Relaxed crystal structures

AcTaO4 (Cmc21), relaxed in r2SCANh:
{"group": "Cmc2_1", "cell": {"a": 3.996, "b": 14.667, "c": 5.8}, "sites": [["Ac", "4a", 0, 0.1625, 0], ["Ta", "4a", 0, 0.4145, 0.0418], ["O", "4a", 0, 0.0814, 0.5678], ["O", "4a", 0, 0.3034, 0.2405], ["O", "4a", 0, 0.3379, 0.7817], ["O", "4a", 0, 0.4698, 0.3786]]}

LuTaO4 (C2/c), relaxed in r2SCANh:
{"group": "I2/a", "cell": {"a": 5.235, "b": 10.812, "c": 5.016, "beta": 95.32}, "sites": [["Lu", "4e", 0.25, 0.1185, 0], ["Ta", "4e", 0.25, 0.647, 0], ["O", "8f", 0.0048, 0.7186, 0.2223], ["O", "8f", 0.9108, 0.4611, 0.2498]]}

LuTaO4 (P21), relaxed in r2SCANh:
{"group": "P2_1", "cell": {"a": 4.982, "b": 5.057, "c": 5.307, "beta": 89.59}, "sites": [["Ta", "2a", 0.2793, 0.25, 0.0342], ["Lu", "2a", 0.7371, 0.2656, 0.5295], ["O", "2a", 0.1207, 0.175, 0.3654], ["O", "2a", 0.9536, 0.1281, 0.8881], ["O", "2a", 0.5555, 0.0064, 0.215], ["O", "2a", 0.4616, 0.0104, 0.7678]]}

HfO2 (Pca21), relaxed in r2SCANh:
{"group": "Pca2_1", "cell": {"a": 5.237, "b": 5.024, "c": 5.051}, "sites": [["Hf", "4a", 0.0325, 0.267, 0.25], ["O", "4a", 0.3669, 0.07, 0.1102], ["O", "4a", 0.2324, 0.5387, -0.0004]]}

LuTaO4 (P21/m), relaxed in r2SCANh:
{"group": "P2_1/m", "cell": {"a": 5.51, "b": 3.277, "c": 6.571, "beta": 87.74}, "sites": [["Ta", "2e", 0.2432, 0.25, 0.1167], ["Lu", "2e", 0.752, 0.25, 0.3943], ["O", "2e", 0.3571, 0.25, 0.4006], ["O", "2e", 0.8603, 0.25, 0.0612], ["O", "2e", 0.9598, 0.25, 0.6899], ["O", "2e", 0.4888, 0.25, 0.8626]]}

LuHfTaO6 (Cm), relaxed in r2SCANh:
{"group": "Im", "cell": {"a": 11.47, "b": 3.403, "c": 5.359, "beta": 82.66}, "sites": [["Ta", "2a", 0, 0, 0], ["Hf", "2a", 0.2991, 0, -0.0956], ["Lu", "2a", 0.654, 0, -0.0585], ["O", "2a", 0.4871, 0, 0.3196], ["O", "2a", 0.4763, 0, 0.7821], ["O", "2a", 0.1368, 0, 0.1788], ["O", "2a", 0.1487, 0, 0.7118], ["O", "2a", 0.8296, 0, 0.1164], ["O", "2a", 0.8052, 0, 0.6112]]}

HfO2 (I41/acd), relaxed in r2SCANh:
{"group": "I4_1/acd", "origin": 2, "cell": {"a": 5.055, "c": 10.112}, "sites": [["Hf", "8a", 0, 0.25, 0.375], ["O", "16e", 0.2315, 0, 0.25]]}

LuTaO4 (P4/nbm), relaxed in r2SCANh:
{"group": "P4/nbm", "origin": 1, "cell": {"a": 5.003, "c": 5.174}, "sites": [["Ta", "2a", 0, 0, 0], ["Lu", "2d", 0, 0.5, 0.5], ["O", "8m", 0.2359, 0.7359, 0.2269]]}

LuTaO4 (P4/nbm), relaxed in r2SCANh:
{"group": "P4/nbm", "origin": 1, "cell": {"a": 5.261, "c": 5.03}, "sites": [["Lu", "2a", 0, 0, 0], ["Ta", "2d", 0, 0.5, 0.5], ["O", "8m", 0.1937, 0.6937, 0.2574]]}

LuThTaO6 (Cm), relaxed in r2SCANh:
{"group": "Im", "cell": {"a": 11.708, "b": 3.603, "c": 5.575, "beta": 81.41}, "sites": [["Ta", "2a", 0, 0, 0], ["Lu", "2a", 0.3044, 0, -0.0885], ["Th", "2a", 0.6535, 0, -0.0584], ["O", "2a", 0.4929, 0, 0.3315], ["O", "2a", 0.4838, 0, 0.7705], ["O", "2a", 0.1318, 0, 0.1732], ["O", "2a", 0.1451, 0, 0.7102], ["O", "2a", 0.8374, 0, 0.1218], ["O", "2a", 0.8027, 0, 0.6323]]}
